Relaxed surfaces of InCl (P213)

Miller indices refer to the conventional cell with roughly a = 12.1 Å. A slab's termination, or an adsorbate's site, needn't be the most stable one. Unless it was free, the lattice is the bulk crystal's, which may come from another functional.

A (110) slab (64 Cl and 64 In atoms), relaxed in r2SCAN+rVV10:
128
Lattice="12.1485 0 0 0 17.1806 0 0 0 32.6101" pbc="T T F"
In 3.546 10.526 7.203
In 8.464 6.292 7.592
In 2.332 5.926 7.662
Cl 6.092 9.8 7.935
In 9.36 1.482 8.011
Cl 5.524 6.11 8.4
Cl 11.594 6.283 8.403
Cl 11.995 2.309 8.602
Cl 2.421 8.506 8.931
In 6.666 12.697 9.141
Cl 8.48 3.888 9.236
In 11.673 8.908 9.503
Cl 3.746 12.185 9.485
In 6.324 0.488 9.716
In 5.559 3.81 9.904
Cl 3.532 0.656 10.041
Cl 8.486 7.729 9.985
In 0.422 13.613 9.983
In 0.476 17.115 9.958
In 5.673 8.31 10.181
Cl 2.429 4.831 10.259
In 11.71 4.402 10.527
Cl 9.734 13.156 10.469
Cl 9.67 0.122 10.562
Cl 5.907 15.143 10.945
In 3.147 15.025 11.355
Cl 6.825 11.306 11.615
In 3.469 10.496 11.723
Cl 0.732 11.402 11.698
In 9.642 10.565 11.756
Cl 0.126 7.546 11.931
In 3.015 7.117 11.996
Cl 6.221 5.414 12.121
In 9.101 5.879 12.098
Cl 0.667 1.524 12.265
Cl 6.709 1.578 12.344
In 3.493 2.297 12.29
In 9.496 2.476 12.301
In 9.068 15.004 12.487
Cl 12 14.943 12.777
Cl 3.764 12.867 13.271
In 5.62 8.583 13.532
Cl 3.653 16.713 13.589
Cl 8.4 8.014 13.804
In 6.498 13.127 13.812
In 11.758 4.571 13.931
Cl 2.372 5.237 14.144
In 6.481 16.491 14.129
In 11.699 9.172 14.202
Cl 9.711 12.219 14.188
In 0.424 12.61 14.412
Cl 9.749 0.656 14.519
In 5.569 4.066 14.534
In 0.401 17.136 14.613
Cl 2.337 8.951 14.835
Cl 8.493 4.278 14.951
Cl 6.21 10.767 15.315
Cl 11.403 6.791 15.738
In 2.924 2.156 15.768
Cl 5.372 6.841 15.847
In 8.695 14.769 16.012
In 2.575 14.771 16.05
In 9.085 10.213 16.242
Cl 6.106 1.201 16.279
Cl 0.031 3.094 16.331
In 3.011 11.262 16.368
In 2.62 6.706 16.598
In 8.649 6.704 16.56
In 8.998 2.139 16.842
Cl 11.446 14.635 16.763
Cl 5.329 14.685 16.873
Cl 0.136 10.709 17.295
Cl 2.419 0.017 17.659
Cl 8.411 12.525 17.775
In 6.475 4.34 17.997
In 11.644 0.229 18.076
Cl 3.674 3.639 18.091
In 6.499 8.866 18.198
Cl 3.636 9.257 18.422
In 5.625 12.303 18.408
In 0.407 4.984 18.481
Cl 8.446 16.239 18.466
In 5.683 16.904 18.679
In 0.424 8.348 18.799
Cl 2.325 13.462 18.806
Cl 9.727 4.763 19.022
In 11.694 12.893 19.078
Cl 9.838 8.609 19.339
Cl 5.926 6.533 19.833
In 2.994 6.472 20.123
In 3.422 1.819 20.309
In 9.567 1.999 20.32
Cl 0.635 2.717 20.266
Cl 6.741 2.771 20.345
In 3.026 15.597 20.512
Cl 0.147 16.062 20.489
In 9.089 14.359 20.614
Cl 6.2 13.93 20.679
Cl 6.806 10.074 20.912
In 3.567 10.911 20.855
In 9.543 10.98 20.887
Cl 0.75 10.17 20.995
In 9.221 6.451 21.255
Cl 11.981 6.333 21.666
Cl 3.596 4.173 22.048
Cl 3.66 8.32 22.141
In 5.636 17.074 22.084
In 11.747 13.165 22.429
Cl 8.503 16.645 22.351
Cl 9.606 3.639 22.569
In 6.496 7.862 22.627
Cl 2.412 13.746 22.625
In 11.633 0.485 22.706
In 6.55 4.361 22.652
In 0.249 3.807 22.894
Cl 9.82 9.291 23.126
In 5.599 12.567 23.107
Cl 2.405 0.407 23.374
In 0.591 8.779 23.47
Cl 8.495 12.969 23.679
Cl 5.921 1.986 24.008
Cl 5.52 15.193 24.207
Cl 11.598 15.366 24.21
In 3.285 2.813 24.599
Cl 0.018 11.676 24.675
In 8.406 15.55 24.949
In 2.39 15.183 25.018
In 9.62 10.95 25.407

A (110) slab (64 Cl and 64 In atoms), relaxed in r2SCAN+rVV10:
128
Lattice="12.1485 0 0 0 17.1806 0 0 0 32.6101" pbc="T T F"
In 3.554 10.658 7.208
In 2.31 6.172 7.604
In 8.4 6.331 7.581
Cl 6.069 9.868 7.922
In 3.072 2.79 8.123
Cl 5.429 6.186 8.414
Cl 11.6 6.352 8.363
Cl 0.353 2.306 8.55
Cl 2.398 8.633 8.937
In 6.7 12.775 9.182
Cl 8.352 4.083 9.278
In 11.603 8.964 9.524
Cl 3.767 12.251 9.524
In 6.674 0.483 9.728
In 5.712 3.869 9.885
Cl 3.443 0.728 9.965
Cl 8.462 7.82 9.981
In 0.383 13.593 9.96
In 0.344 17.066 9.992
Cl 2.389 4.847 10.21
In 5.657 8.388 10.173
In 11.638 4.341 10.368
Cl 9.748 13.194 10.508
Cl 9.584 0.026 10.677
Cl 5.928 15.179 10.971
In 3.154 15.015 11.353
Cl 6.828 11.359 11.648
In 3.469 10.534 11.74
Cl 0.724 11.425 11.71
In 9.626 10.594 11.798
Cl 0.113 7.556 11.9
In 9.092 5.891 12.014
In 3.014 7.176 12.015
Cl 6.196 5.456 12.122
In 9.504 2.441 12.224
Cl 0.654 1.53 12.27
In 3.511 2.336 12.32
Cl 6.7 1.618 12.362
In 9.088 15.062 12.544
Cl 12.015 14.964 12.82
Cl 3.748 12.921 13.264
In 5.634 8.617 13.529
Cl 3.656 16.736 13.566
In 11.767 4.575 13.82
Cl 8.385 8.037 13.797
In 6.506 13.174 13.849
Cl 2.387 5.24 14.083
In 11.68 9.168 14.186
Cl 9.695 12.221 14.241
In 6.471 16.524 14.175
In 0.426 12.626 14.425
Cl 9.761 0.672 14.503
In 0.43 0.009 14.626
In 5.601 4.118 14.555
Cl 2.321 8.952 14.809
Cl 8.517 4.296 14.904
Cl 6.208 10.777 15.319
Cl 11.396 6.763 15.665
In 3.065 2.074 15.812
Cl 5.375 6.841 15.818
In 8.679 14.788 16.047
In 2.577 14.765 16.091
In 9.079 10.218 16.247
Cl 12.033 3.117 16.259
Cl 5.958 1.178 16.351
In 3.004 11.258 16.363
In 8.651 6.711 16.519
In 2.605 6.688 16.563
In 9.14 2.221 16.798
Cl 11.449 14.635 16.792
Cl 5.322 14.713 16.945
Cl 0.134 10.699 17.291
Cl 2.443 0 17.706
Cl 8.396 12.524 17.801
In 6.504 4.286 17.984
In 11.676 0.177 18.055
Cl 3.687 3.623 18.107
In 6.5 8.85 18.185
In 0.397 4.951 18.435
Cl 3.62 9.255 18.369
In 5.606 12.307 18.425
Cl 8.462 16.235 18.527
In 0.432 8.301 18.761
Cl 2.311 13.439 18.813
In 5.693 16.9 18.79
Cl 9.73 4.74 19.044
In 11.708 12.859 19.081
Cl 9.822 8.555 19.346
Cl 5.941 6.512 19.79
In 3.014 6.414 20.066
Cl 0.625 2.678 20.248
In 9.585 1.96 20.29
Cl 6.729 2.766 20.341
In 3.43 1.854 20.387
Cl 0.122 16.02 20.488
In 9.088 14.3 20.595
In 3.017 15.585 20.596
Cl 6.187 13.919 20.711
In 3.552 10.881 20.812
Cl 6.799 10.051 20.9
In 9.543 10.942 20.87
Cl 0.753 10.117 20.962
In 9.229 6.461 21.257
Cl 12.002 6.297 21.639
Cl 3.51 4.269 21.933
Cl 3.674 8.281 22.102
In 5.563 17.135 22.242
In 11.731 13.088 22.437
Cl 8.463 16.628 22.4
Cl 9.517 3.568 22.646
In 6.418 4.41 22.618
Cl 2.388 13.656 22.629
In 11.786 0.426 22.725
In 6.457 7.883 22.65
In 0.6 3.812 22.882
Cl 9.841 9.225 23.086
In 5.529 12.512 23.086
Cl 2.278 0.212 23.332
In 0.625 8.7 23.428
Cl 8.472 12.843 23.673
Cl 6.427 1.99 24.06
Cl 5.526 15.124 24.247
Cl 11.504 15.29 24.196
In 9.146 1.506 24.487
Cl 12.143 11.608 24.688
In 2.325 15.145 25.029
In 8.384 15.304 25.006
In 9.628 10.818 25.402

A (100) slab (32 Cl and 32 In atoms), relaxed in r2SCAN+rVV10:
64
Lattice="12.1485 0 0 0 12.1485 0 0 0 27.5386" pbc="T T F"
In 6.51 9.275 7.332
Cl 3.753 9.916 7.342
In 9.638 0.375 7.785
In 3.731 0.395 8.003
In 0.51 9.243 8.279
Cl 9.786 9.791 8.358
Cl 6.705 11.9 8.419
Cl 0.629 12.055 8.448
Cl 11.835 3.651 10.007
Cl 5.966 8.382 10.016
In 0.303 6.346 10.098
In 6.675 5.48 10.32
In 3.177 8.636 10.253
In 3.029 2.686 10.491
Cl 9.714 0.726 10.619
Cl 3.652 11.49 10.744
Cl 3.757 5.406 10.862
Cl 9.758 6.793 10.853
In 0.411 0.494 11.088
In 9.098 9.515 11.096
In 9.4 3.474 11.276
Cl 12.048 9.717 11.349
In 6.485 11.771 11.254
Cl 5.78 2.395 11.365
Cl 0.672 6.177 12.904
Cl 6.859 6.181 13.038
Cl 3.74 8.474 13.114
In 6.516 9.09 13.335
Cl 2.4 2.513 13.351
In 11.696 2.771 13.573
In 3.47 5.671 13.679
In 9.625 5.733 13.743
In 2.524 11.808 13.795
In 8.679 11.745 13.86
In 0.452 8.845 13.965
In 5.632 3.016 14.203
Cl 9.749 8.587 14.188
Cl 8.408 2.399 14.425
Cl 5.289 0.107 14.5
Cl 11.477 0.103 14.635
Cl 0.1 3.643 16.19
Cl 6.368 8.469 16.174
In 5.663 5.697 16.284
In 2.748 9.548 16.262
In 3.05 3.441 16.443
In 11.738 6.568 16.451
Cl 2.391 0.719 16.686
Cl 8.392 11.481 16.677
Cl 8.496 5.416 16.794
Cl 2.434 6.8 16.919
In 9.119 8.761 17.047
In 5.473 11.554 17.218
In 8.972 2.562 17.286
In 11.845 0.271 17.441
Cl 6.183 2.308 17.523
Cl 0.314 9.725 17.531
Cl 5.444 5.826 19.12
Cl 11.52 5.981 19.091
Cl 2.362 3.717 19.181
In 11.639 3.169 19.26
In 8.418 6.47 19.535
In 2.511 6.449 19.753
In 5.639 3.2 20.206
Cl 8.395 3.842 20.196

A (210) slab (64 Cl and 64 In atoms), relaxed in r2SCAN+rVV10 with the first 60 atoms held:
128
Lattice="12.1485 0 0 0 27.1649 0 0 0 26.3567" pbc="T T F"
Cl 3.676 1.644 10.963
In 9.096 3.909 10.995
In 11.714 10.672 11.044
Cl 2.381 11.235 11.047
In 9.135 17.534 10.995
Cl 2.512 15.176 11.116
Cl 2.366 24.609 11.207
Cl 11.959 3.715 11.392
Cl 11.41 22.247 11.35
Cl 8.473 14.084 11.535
Cl 9.636 0.654 11.585
Cl 5.386 22.35 11.588
In 6.46 1.725 11.653
In 11.8 15.328 11.653
In 0.349 0.992 12.03
Cl 0.738 7.464 11.951
In 5.688 14.587 12.014
In 3.459 8.284 12.143
In 8.69 21.909 12.121
Cl 6.763 7.593 12.175
In 9.514 8.336 12.159
In 2.635 21.891 12.172
Cl 6.143 26.129 12.283
Cl 3.693 5.187 12.532
Cl 3.708 18.516 12.603
In 6.486 19.2 12.626
Cl 6.264 11.264 12.908
In 6.508 4.851 12.984
In 9.126 11.699 12.991
In 9.088 25.306 12.957
In 3.052 12.75 13.366
Cl 0.19 13.185 13.449
In 0.434 19.598 13.372
In 3.013 26.307 13.4
In 0.412 5.249 13.731
Cl 9.783 5.933 13.754
Cl 9.768 19.262 13.825
Cl 0.069 25.484 14.073
In 2.615 2.539 14.235
In 8.709 2.557 14.184
In 3.44 16.113 14.198
In 9.533 16.164 14.214
Cl 0.689 16.855 14.182
In 11.762 9.861 14.343
In 6.423 23.457 14.327
Cl 6.812 16.984 14.406
In 5.726 9.12 14.704
In 0.386 22.723 14.703
Cl 11.46 2.099 14.769
Cl 2.398 10.365 14.822
Cl 3.562 23.795 14.771
Cl 5.336 2.201 15.006
Cl 5.885 20.734 14.964
Cl 8.44 27.004 15.15
Cl 8.586 9.273 15.241
Cl 8.455 13.213 15.31
In 5.64 13.777 15.313
In 3.061 6.915 15.362
In 3.022 20.539 15.362
Cl 9.75 22.805 15.393
In 6.482 2.953 7.224
Cl 3.737 2.443 7.366
In 0.333 3.326 7.982
In 3.052 9.984 8.333
Cl 9.719 2.864 8.472
Cl 0.395 9.34 8.621
In 3.422 27.156 8.649
In 8.579 13.366 8.832
In 9.571 27.115 8.778
In 2.356 13.387 8.946
In 11.96 20.773 8.911
Cl 6.718 0.734 9.003
Cl 0.58 0.829 9.06
In 6.713 7.317 9.226
In 0.373 6.575 9.266
Cl 3.443 7.475 9.459
Cl 5.891 4.583 9.566
Cl 5.454 13.081 9.645
Cl 11.661 13.164 9.63
In 5.95 19.929 9.608
Cl 2.571 21.051 9.554
In 3.063 4.181 9.833
Cl 8.374 10.749 9.782
Cl 8.773 20.059 9.755
In 5.761 24.662 9.828
Cl 9.571 6.555 9.934
In 2.968 17.986 9.876
Cl 8.427 23.991 10.079
In 5.737 10.447 10.314
Cl 6.347 16.847 10.304
Cl 0.181 18.514 10.608
In 11.768 25.007 10.925
Cl 5.947 5.872 15.616
In 5.594 26.631 15.729
In 11.803 14.019 16.019
Cl 0.013 7.769 16.056
Cl 3.492 17.875 16.431
Cl 2.331 0.415 16.46
In 9.509 6.71 16.485
In 9.124 20.235 16.482
Cl 2.546 4.228 16.642
Cl 2.299 13.721 16.554
In 11.724 26.901 16.566
Cl 5.588 11.316 16.727
Cl 11.526 11.409 16.715
In 11.642 4.183 16.792
Cl 11.935 19.873 16.798
Cl 8.603 3.178 16.947
Cl 9.503 17.007 16.919
In 0.614 17.121 17.129
In 6.402 17.875 17.092
In 5.774 3.7 17.448
In 8.417 11.084 17.418
Cl 6.689 23.574 17.352
Cl 0.668 23.734 17.357
In 2.461 11.107 17.52
In 3.598 24.427 17.597
Cl 6.454 15.117 17.72
In 9.449 24.381 17.673
Cl 3.689 21.536 17.892
In 9.13 14.488 18.011
Cl 6.175 0.49 18.163
In 8.917 0.609 18.22
In 6.467 21.073 18.445
Cl 0.012 2.329 18.6
In 2.806 2.091 18.654
Cl 9.809 22.064 19.015
In 0.434 21.52 19.112

A (201) slab (64 Cl and 64 In atoms), relaxed in r2SCAN+rVV10 with the first 48 atoms held:
128
Lattice="12.1485 0 0 0 27.1649 0 0 0 24.9305" pbc="T T F"
In 9.088 15.766 10.51
Cl 8.473 22.233 10.673
In 5.726 9.298 10.753
In 5.688 22.924 10.754
In 9.096 2.904 10.912
Cl 8.586 9.743 11.091
Cl 11.41 12.355 11.06
Cl 0.689 26.039 11.127
Cl 5.386 12.579 11.189
Cl 8.44 18.44 11.246
Cl 6.812 26.276 11.23
Cl 11.959 2.987 11.347
Cl 0.069 16.578 11.296
Cl 3.693 4.848 11.376
In 3.44 25.455 11.586
In 9.533 25.505 11.568
In 6.508 4.851 11.939
Cl 9.783 6.178 11.906
In 8.69 12.547 11.88
In 2.635 12.563 11.931
In 5.662 18.463 11.929
Cl 2.381 19.662 11.992
Cl 3.676 1.073 12.247
In 0.412 5.617 12.298
In 11.714 19.21 12.328
In 3.061 7.928 12.603
In 6.423 15.108 12.716
Cl 0.19 22.662 12.743
In 6.46 1.552 12.75
Cl 12.08 9.044 12.781
Cl 3.562 15.645 12.869
In 3.052 22.265 12.938
Cl 9.636 0.654 13.338
In 9.126 21.199 13.269
Cl 6.005 7.255 13.426
In 0.349 1.191 13.491
In 0.386 14.747 13.457
Cl 6.264 20.802 13.464
In 9.135 8.371 13.604
In 6.486 10.682 13.909
In 5.64 24.254 13.879
Cl 9.75 15.226 13.96
Cl 8.455 23.802 14.215
In 8.709 3.736 14.276
In 2.615 3.752 14.327
Cl 3.708 10.121 14.301
In 0.434 11.448 14.268
In 11.737 25.001 14.278
In 3.331 24.165 7.191
In 6.468 4.412 7.386
Cl 0.001 25.342 7.379
Cl 12.109 11.858 7.456
In 6.747 18.037 7.5
Cl 3.721 4.893 7.572
In 2.744 11.758 7.586
Cl 9.46 17.06 7.955
In 8.96 10.163 8.055
Cl 5.947 23.656 8.141
In 0.563 3.775 8.234
Cl 6.175 10.141 8.194
In 9.604 24.893 8.239
In 5.746 13.153 8.433
In 0.077 17.126 8.426
In 6.525 26.761 8.434
Cl 9.799 4.244 8.531
In 0.533 0.463 8.814
Cl 8.569 12.854 8.81
Cl 3.675 26.444 8.842
In 11.473 13.988 8.876
In 8.745 20.133 8.938
In 2.589 19.87 9.127
In 9.624 6.941 9.163
In 3.576 6.985 9.304
Cl 6.162 16.112 9.342
Cl 9.828 0.407 9.435
Cl 5.879 2.41 9.356
Cl 2.372 14.103 9.398
Cl 6.735 6.439 9.501
Cl 11.487 19.998 9.537
Cl 2.353 22.723 9.549
Cl 0.665 6.282 9.59
Cl 5.418 20.155 9.678
In 3.16 2.538 9.852
In 11.795 9.664 9.959
Cl 2.39 10.395 9.975
In 11.816 23.26 10.069
In 3.204 16.682 10.344
In 3.596 17.941 14.726
Cl 9.77 11.48 14.78
Cl 5.924 13.368 14.807
Cl 0.746 17.281 14.778
In 9.326 17.936 14.77
Cl 11.418 3.563 14.881
Cl 2.325 25.003 14.898
Cl 6.286 26.896 14.998
Cl 5.318 3.691 15.071
Cl 2.715 6.579 15.09
Cl 6.712 16.944 15.116
In 12.127 7.158 15.303
In 2.875 13.351 15.382
In 11.598 20.589 15.379
Cl 2.322 21.184 15.462
In 2.576 0.724 15.844
Cl 8.582 5.982 15.856
In 9.239 26.732 15.973
In 5.835 6.569 16.23
In 5.729 20.224 16.26
Cl 0.724 9.619 16.381
Cl 5.432 23.136 16.438
Cl 11.473 23.211 16.383
Cl 6.761 9.81 16.473
In 9.385 14.075 16.531
Cl 8.456 20.82 16.523
Cl 8.444 2.172 16.635
Cl 3.516 15.84 16.613
In 9.469 9.34 16.706
Cl 12.143 14.077 16.684
Cl 0.058 0.394 16.843
In 5.631 1.7 17.021
Cl 2.225 3.458 17.108
In 8.481 23.499 17.131
In 3.643 9.527 17.187
Cl 9.804 16.921 17.197
In 2.506 23.372 17.22
In 6.108 14.908 17.273
Cl 3.864 12.26 17.576
In 0.512 16.66 17.602
In 11.662 3.101 17.696

A (311) slab (96 Cl and 96 In atoms), relaxed in r2SCAN+rVV10 with the first 67 atoms held:
192
Lattice="17.1806 0 0 8.5903 28.4908 0 0 0 25.2424" pbc="T T F"
Cl 12.885 8.17 10.747
Cl 5.492 16.179 10.833
Cl 3.144 1.981 11.097
In 17.181 0.37 11.166
In 2.41 7.208 11.335
Cl 13.541 23.948 11.347
Cl 14.424 2.565 11.427
Cl 5.038 9.289 11.38
In 8.275 14.351 11.385
Cl 15.056 15.357 11.373
Cl 7.848 23.535 11.38
In 10.474 6.735 11.537
In 10.749 21.866 11.569
In 13.2 28.088 11.625
Cl 6.858 1.772 11.746
Cl 16.525 9.001 11.677
In 12.885 13.505 11.69
Cl 4.683 5.487 11.85
In 6.987 7.159 11.777
In 18.77 21.364 11.839
Cl 10.225 26.63 11.936
In 12.59 0.413 12.053
In 14.981 6.64 12.074
In 15.317 21.777 12.073
In 9.204 0.185 12.213
Cl 18.084 4.908 12.159
In 20.862 14.43 12.213
Cl 20.573 19.153 12.159
In 17.476 14.162 12.287
In 23.394 21.31 12.314
Cl 19.669 25.683 12.328
Cl 16.793 18.546 12.409
Cl 23.601 27.438 12.393
Cl 15.984 26.498 12.684
Cl 9.741 12.427 12.888
Cl 12.885 20.515 12.929
Cl 19.376 11.321 12.99
Cl 6.027 13.06 13.14
Cl 9.029 20.19 13.102
In 12.611 10.463 13.177
In 11.001 17.511 13.173
In 8.008 10.185 13.28
In 22.058 24.43 13.28
In 19.066 17.055 13.409
In 6.494 17.986 13.441
In 17.455 24.174 13.429
Cl 15.642 12.31 13.549
Cl 12.447 4.976 13.558
Cl 10.397 8.654 13.641
In 2.705 3.254 13.661
Cl 8.59 4.636 13.699
In 14.488 17.426 13.652
Cl 0.535 1.412 13.787
Cl 8.59 15.988 13.776
In 8.309 25.039 13.833
In 12.885 25.308 13.776
In 10.726 2.727 13.876
In 15.263 3.656 13.921
Cl 10.691 23.484 13.971
In 6.159 3.172 14.128
Cl 2.66 7.748 14.122
In 4.576 10.224 14.102
Cl 12.35 14.864 14.161
In 17.181 10.009 14.273
Cl 4.295 0.4 14.409
Cl 14.082 8.409 14.496
Cl 20.325 22.701 14.759
In 8.828 8.243 7.331
Cl 11.52 9.576 7.491
In 11.082 14.987 7.633
Cl 14.274 23.982 7.579
In 16.579 22.209 7.743
In 10.756 1.309 7.812
Cl 8.108 2.713 7.834
Cl 13.365 3.18 7.762
In 13.208 7.416 7.891
Cl 6.179 10.324 7.876
Cl 23.623 23.331 7.908
Cl 13.394 16.96 7.964
Cl 15.276 9.467 8.112
In 18.791 14.186 8.14
Cl 8.175 16.701 8.119
In 21.741 21.255 8.125
In 1.154 0.522 8.27
Cl 10.194 5.883 8.351
Cl 13.446 13.35 8.412
In 15.411 15.142 8.358
In 4.269 8.512 8.524
Cl 9.389 12.598 8.554
In 6.692 14.496 8.566
In 15.096 1.416 8.712
In 17.642 8.135 8.677
In 12.359 22.385 8.712
Cl 11.774 27.202 8.66
Cl 2.571 5.096 8.795
In 8.777 22.13 8.842
In 6.376 0.96 8.93
Cl 6.29 6.755 8.885
Cl 8.175 26.48 8.869
Cl 16.058 5.956 9.321
Cl 21.567 28.27 9.342
Cl 18.387 20.117 9.351
In 4.939 3.965 9.532
Cl 14.674 20.821 9.473
In 19.526 25.482 9.482
Cl 17.68 27.857 9.495
In 16.509 18.101 9.623
In 21.064 18.197 9.554
Cl 10.799 19.197 9.592
In 10.414 25.091 9.643
In 14.95 25.869 9.597
In 17.621 3.668 9.69
In 11.287 11.037 9.76
Cl 20.89 12.87 9.821
Cl 6.883 20.165 9.795
In 12.717 4.702 9.923
Cl 17.226 12.549 9.921
In 22.989 25.222 9.948
In 8.408 4.467 9.958
Cl 18.907 16.312 9.997
Cl 17.117 23.92 9.972
Cl 9.083 9.168 10.115
In 7.112 11.356 10.125
In 19.355 10.6 10.229
In 14.563 10.955 10.317
Cl 10.707 2.74 10.373
Cl 11.113 15.481 10.544
In 13.07 17.971 10.462
Cl 21.053 22.479 10.516
In 8.638 17.77 10.562
In 17.216 21.078 14.837
Cl 13.659 1.496 15.015
Cl 4.902 16.185 14.969
In 19.589 27.902 15.025
Cl 6.413 7.583 15.078
Cl 16.389 15.783 15.122
Cl 14.497 23.334 15.122
In 16.777 6.368 15.197
In 19.348 14.054 15.323
In 24.196 27.781 15.272
Cl 7.917 1.175 15.353
In 21.905 20.442 15.401
In 15.054 27.211 15.439
In 10.522 27.264 15.414
In 10.142 13.383 15.509
Cl 6.873 22.51 15.468
In 4.308 5.835 15.604
Cl 21.954 26.077 15.618
In 6.58 13.953 15.694
In 12.757 21.043 15.706
Cl 11.977 11.324 15.817
Cl 18.855 18.794 15.781
In 9.27 20.835 15.828
Cl 17.904 25.621 15.828
In 12.314 6.407 15.888
Cl 15.061 19.444 15.871
In 8.784 6.197 15.963
Cl 8.227 10.873 15.989
Cl 11.091 17.964 15.994
In 15.057 13.353 16.102
Cl 7.518 18.661 16.194
In 13.343 16.375 16.435
Cl 18.354 4.408 16.498
Cl 4.377 12.645 16.508
In 3.885 2.729 16.558
In 16.748 2.23 16.724
Cl 10.847 3.644 16.679
Cl 14.534 5.205 16.706
In 10.444 8.932 16.685
In 19.375 9.41 16.699
Cl 17.534 12.369 16.721
In 15.2 9.886 16.795
In 8.783 16.253 16.762
Cl 7.148 4.49 17.08
In 5.777 9.779 17.118
Cl 12.311 25.889 17.103
Cl 8.717 25.175 17.204
Cl 1.899 0.832 17.292
In 21.288 17.728 17.269
Cl 17.427 22.19 17.397
In 10.923 23.615 17.415
In 17.061 17.376 17.492
In 19.854 23.656 17.506
In 15.723 24.459 17.464
Cl 11.155 0.156 17.63
Cl 17.114 8.033 17.558
Cl 19.345 15.692 17.582
Cl 3.713 7.372 17.718
In 23.285 24.081 17.663
In 13.078 2.194 17.766
Cl 21.421 21.287 17.881
In 8.732 2.123 17.956
